Relaxed structures: amorphous Fe57B20Hf13Co10

A learned potential made each cell by melting and quenching, and DFT then relaxed it at 0 K.

A cell of the glass, with its volume free (20 B, 10 Co, 57 Fe and 13 Hf atoms), relaxed in r2SCAN:
100
Lattice="10.528 0 0 0 10.528 0 0 0 10.528" pbc="T T T"
B 6.757 3.051 0.321
Fe 1.172 4.368 0.438
Fe 5.684 4.896 0.426
B 10.404 10.385 0.353
B 4.138 6.324 0.503
Hf 10.261 6.509 0.575
Fe 3.378 8.333 0.573
Fe 7.719 5.833 0.787
Co 3.482 4.287 0.917
Hf 6.162 0.71 1.272
Hf 0.349 2.091 1.291
B 1.494 7.918 1.447
Fe 3.389 1.811 1.52
Co 8.852 0.515 1.669
Hf 6.072 7.915 1.727
Fe 1.641 10.253 1.674
Fe 8.15 2.701 1.79
Co 2.463 6.178 1.901
Fe 10.306 8.892 2.197
Fe 3.973 9.862 2.251
Fe 5.916 3.335 2.434
Fe 9.363 4.658 2.427
Fe 4.96 5.746 2.509
B 3.846 7.529 2.508
Fe 8.602 7.161 2.629
Co 7.87 9.398 2.822
Co 1.153 4.173 2.895
B 7.135 5.582 2.855
Fe 2.224 8.451 3.279
Fe 1.945 1.521 3.396
Fe 4.504 1.206 3.628
Hf 3.584 3.729 3.605
Fe 9.961 2.535 3.707
B 1.127 10.172 3.688
Fe 7.303 1.291 3.836
Hf 0.509 6.533 3.757
Co 5.922 9.818 3.778
Fe 9.661 0.156 3.907
Fe 7.754 3.731 4.114
B 8.404 5.717 4.129
B 9.159 8.527 4.073
Fe 3.28 6.263 4.21
Fe 4.58 8.141 4.367
B 1.32 3.067 4.689
Fe 5.858 5.234 4.671
Fe 7.015 7.471 4.692
Fe 2.905 10.097 4.874
Fe 5.65 2.652 5.065
Fe 0.327 9.004 5.196
Fe 9.847 4.456 5.254
Fe 0.972 1.067 5.496
Fe 2.026 4.811 5.523
Fe 9.33 7.11 5.535
Fe 7.85 9.715 5.484
Fe 8.883 1.87 5.722
Co 5.276 0.228 5.777
Fe 3.122 2.183 5.858
B 7.986 5.511 5.853
Fe 2.113 7.659 5.903
B 9.831 0.034 6.042
B 6.962 1.206 6.175
B 3.919 8.909 6.185
B 0.471 5.874 6.436
Co 7.172 3.643 6.486
Fe 4.339 4.262 6.461
Fe 4.277 6.726 6.493
Fe 5.846 8.537 6.719
Fe 0.768 3.272 6.766
Fe 6.303 5.687 7.148
B 9.332 5.682 7.097
Fe 3.341 0.155 7.221
Fe 7.919 7.598 7.356
Co 1.112 9.912 7.389
B 1.74 1.543 7.52
B 7.801 1.804 7.54
Fe 2.285 5.778 7.599
Fe 9.002 9.71 7.648
Fe 10.174 1.284 7.666
Hf 5.331 1.98 7.854
Fe 9.033 3.519 7.92
Hf 0.079 7.625 8.107
Fe 6.812 10.235 8.103
Fe 2.862 3.244 8.338
Hf 3.165 8.285 8.441
Fe 0.295 5 8.701
Fe 4.253 5.193 8.916
Fe 6.816 4.091 9.014
Fe 8.452 5.952 9.047
B 10.317 10.092 9.151
Fe 0.622 2.689 9.264
Hf 5.971 7.187 9.303
Hf 2.369 0.505 9.749
Hf 8.477 1.408 9.758
Fe 5 9.792 9.853
Fe 2.218 6.32 9.979
Fe 4.708 2.7 10.242
Co 0.972 8.777 10.262
Hf 8.439 8.858 10.342
B 2.499 2.803 10.422
Fe 9.178 3.997 10.431

A cell of the glass, with its volume free (20 B, 10 Co, 57 Fe and 13 Hf atoms), relaxed in r2SCAN:
100
Lattice="10.5113 0 0 0 10.5113 0 0 0 10.5113" pbc="T T T"
Fe 7.228 9.797 0.1
Co 7.057 4.184 0.159
Fe 0.742 6.762 0.326
B 7.584 6.239 0.548
Fe 2.6 0.598 0.611
Fe 9.395 5.142 0.774
Hf 8.494 2.204 0.921
B 2.758 5.137 0.899
Hf 4.702 9.028 0.851
Fe 2.583 2.987 1.081
B 0.293 3.42 1.117
B 6.865 7.723 1.159
Hf 5.196 5.803 1.293
Fe 0.335 8.847 1.336
Fe 2.687 7.12 1.528
Fe 8.872 10.058 1.701
Fe 0.563 1.061 1.854
Fe 5.757 3.039 2.142
Fe 1.082 5.097 2.152
B 7.043 9.116 2.24
Fe 6.692 0.672 2.297
Fe 7.599 4.796 2.362
Fe 4.021 1.228 2.464
Hf 8.883 7.23 2.508
B 0.853 7.226 2.585
Fe 3.395 4.496 2.841
B 4.101 7.842 2.869
Fe 9.803 3.697 3.051
Hf 2.305 9.518 3.052
B 10.338 9.892 3.086
Fe 6.201 7.493 3.206
Fe 5.165 9.695 3.322
Fe 9.337 1.271 3.43
Fe 5.735 4.847 3.81
B 4.382 6.391 3.765
Hf 1.885 2.45 3.869
Co 2.344 6.875 3.868
B 5.539 1.125 4.014
Fe 8.412 9.578 3.999
B 1.74 4.932 4.121
Co 10.439 5.895 4.297
Hf 7.447 2.769 4.388
Co 4.608 2.873 4.394
Fe 0.142 8.213 4.443
Fe 7.986 5.451 4.759
Fe 0.298 0.064 4.947
Co 4.144 8.198 4.935
Fe 3.737 0.509 5.012
B 9.561 4.149 5.029
Fe 3.554 5.03 5.19
Co 5.92 6.633 5.315
Fe 8.202 7.736 5.363
Fe 9.955 2.228 5.508
Hf 6.256 9.712 5.645
Fe 1.001 4.076 5.755
Fe 8.358 0.558 5.997
Fe 1.639 6.289 6.026
B 9.605 9.218 6.029
Co 5.862 1.638 6.084
Co 1.836 1.081 6.341
Fe 3.386 2.782 6.395
Hf 1.908 8.926 6.457
Hf 5.753 4.569 6.644
B 7.737 6.339 6.8
Fe 10.1 7.153 6.832
B 4.41 8.855 6.833
Fe 9.167 4.798 6.889
Fe 3.822 6.775 6.939
Fe 6.122 7.54 7.392
Fe 3.883 0.321 7.477
Fe 10.106 0.251 7.476
B 0.661 5.188 7.696
Hf 0.674 2.747 7.81
Hf 7.814 2.713 7.799
Fe 3 4.667 7.912
Fe 8.31 8.587 7.919
Fe 5.11 2.346 8.058
Fe 1.68 6.861 8.423
B 5.118 6.154 8.538
Fe 5.739 9.765 8.595
Fe 1.712 0.182 8.746
Fe 7.822 0.392 8.65
Fe 3.809 8.418 8.68
Fe 7.535 5.638 8.804
Co 0.222 8.6 8.867
Co 9.848 6.226 8.981
B 9.431 1.647 9.164
Fe 3.01 2.335 9.153
Fe 5.234 4.283 9.344
Fe 9.527 3.867 9.413
B 3.684 10.374 9.514
Fe 6.275 7.514 9.706
Fe 1.263 4.538 9.915
Fe 3.5 6.381 9.858
B 3.362 4.244 10.053
Fe 9.904 10.371 10.127
Fe 0.664 1.966 10.22
Fe 2.15 8.821 10.3
Hf 5.407 1.489 10.441
Fe 8.815 7.896 10.361

A cell of the glass, with its volume free (20 B, 10 Co, 57 Fe and 13 Hf atoms), relaxed in r2SCAN:
100
Lattice="10.5077 0 0 0 10.5077 0 0 0 10.5077" pbc="T T T"
Co 5.549 0.901 0.085
Fe 5.946 5.363 0.092
B 3.666 10.394 0.144
Fe 9.022 9.41 0.178
B 0.577 4.985 0.267
Fe 7.318 2.9 0.354
Fe 10.321 7.025 0.471
Fe 4.035 7.059 0.541
Fe 1.798 0.608 0.615
Co 4.907 3.287 0.699
Hf 8.604 5.173 0.67
B 7.134 8.563 0.723
Hf 2.259 3.391 1.171
Fe 5.2 9.203 1.296
Fe 7.306 0.261 1.435
Hf 9.73 1.34 1.597
Fe 1.777 6.372 1.626
Fe 2.763 9.076 1.6
Fe 3.951 1.057 1.923
Fe 0.376 9.125 1.939
Fe 4.372 5.231 2.02
Fe 6.407 6.858 1.971
Co 8.688 7.812 2.006
Fe 6.158 2.188 2.296
B 6.51 4.517 2.261
B 7.016 9.008 2.427
Co 8.361 3.394 2.47
Fe 0.216 4.595 2.462
B 10.492 6.953 2.687
Fe 1.71 1.111 2.969
Fe 4.005 7.246 2.995
B 2.561 5.263 3.189
B 5.581 8.518 3.249
B 7.754 1.527 3.384
Fe 1.823 7.743 3.546
Fe 8.567 10.188 3.456
B 0.066 0.101 3.64
Fe 3.76 9.503 3.695
Hf 4.372 3.428 3.757
Hf 8.509 5.694 3.764
Fe 5.879 0.312 3.952
Fe 1.763 3.507 4.118
Fe 7.388 8.12 4.184
Fe 9.988 8.37 4.167
Fe 5.91 5.807 4.252
Hf 9.743 2.562 4.456
Fe 6.955 3.229 4.461
Fe 3.428 1.149 4.599
Fe 1.624 9.742 4.805
Fe 3.629 5.93 5.009
Hf 0.859 6.035 5.213
Co 5.21 8.121 5.173
Fe 7.787 0.947 5.546
Fe 1.382 1.46 5.6
B 8.303 9.28 5.569
Fe 9.959 10.405 5.583
B 7.251 4.856 5.744
B 4.445 10.062 5.661
Fe 9.168 4.58 6.24
Fe 7.365 6.968 6.175
Hf 5.175 1.876 6.341
Fe 3.131 3.869 6.275
Fe 5.342 4.55 6.322
Fe 0.88 3.763 6.43
Fe 9.625 7.811 6.449
Fe 6.421 9.713 6.447
B 5.169 6.591 6.507
B 2.99 0.127 6.556
Fe 7.543 2.992 6.854
Hf 3.279 8.231 6.868
Fe 0.875 9.624 7.283
B 0.965 7.46 7.401
Fe 2.595 1.926 7.52
Co 2.273 5.848 7.508
Hf 10.083 1.898 7.577
B 6.999 0.815 7.708
Fe 8.636 9.904 7.688
Fe 5.975 7.93 7.925
Co 4.833 0.089 8.069
Hf 6.963 5.364 8.235
Hf 10.226 5.577 8.437
Fe 4.199 3.96 8.631
Fe 2.508 0 8.748
Fe 4.36 6.374 8.711
Co 9.873 8.206 8.706
Fe 6.124 2.388 8.846
Fe 1.75 3.722 8.78
Co 8.503 3.476 8.908
Fe 6.727 9.707 9.426
Fe 0.024 0.166 9.528
Co 8.231 1.119 9.504
B 1.45 1.828 9.488
Fe 4.333 8.855 9.518
Fe 7.994 7.363 9.71
Hf 1.695 8.277 9.726
Fe 3.619 1.873 9.767
Fe 2.242 5.716 9.837
Fe 10.352 3.034 10.222
B 5.934 7.611 10.215
B 3.943 4.971 10.487
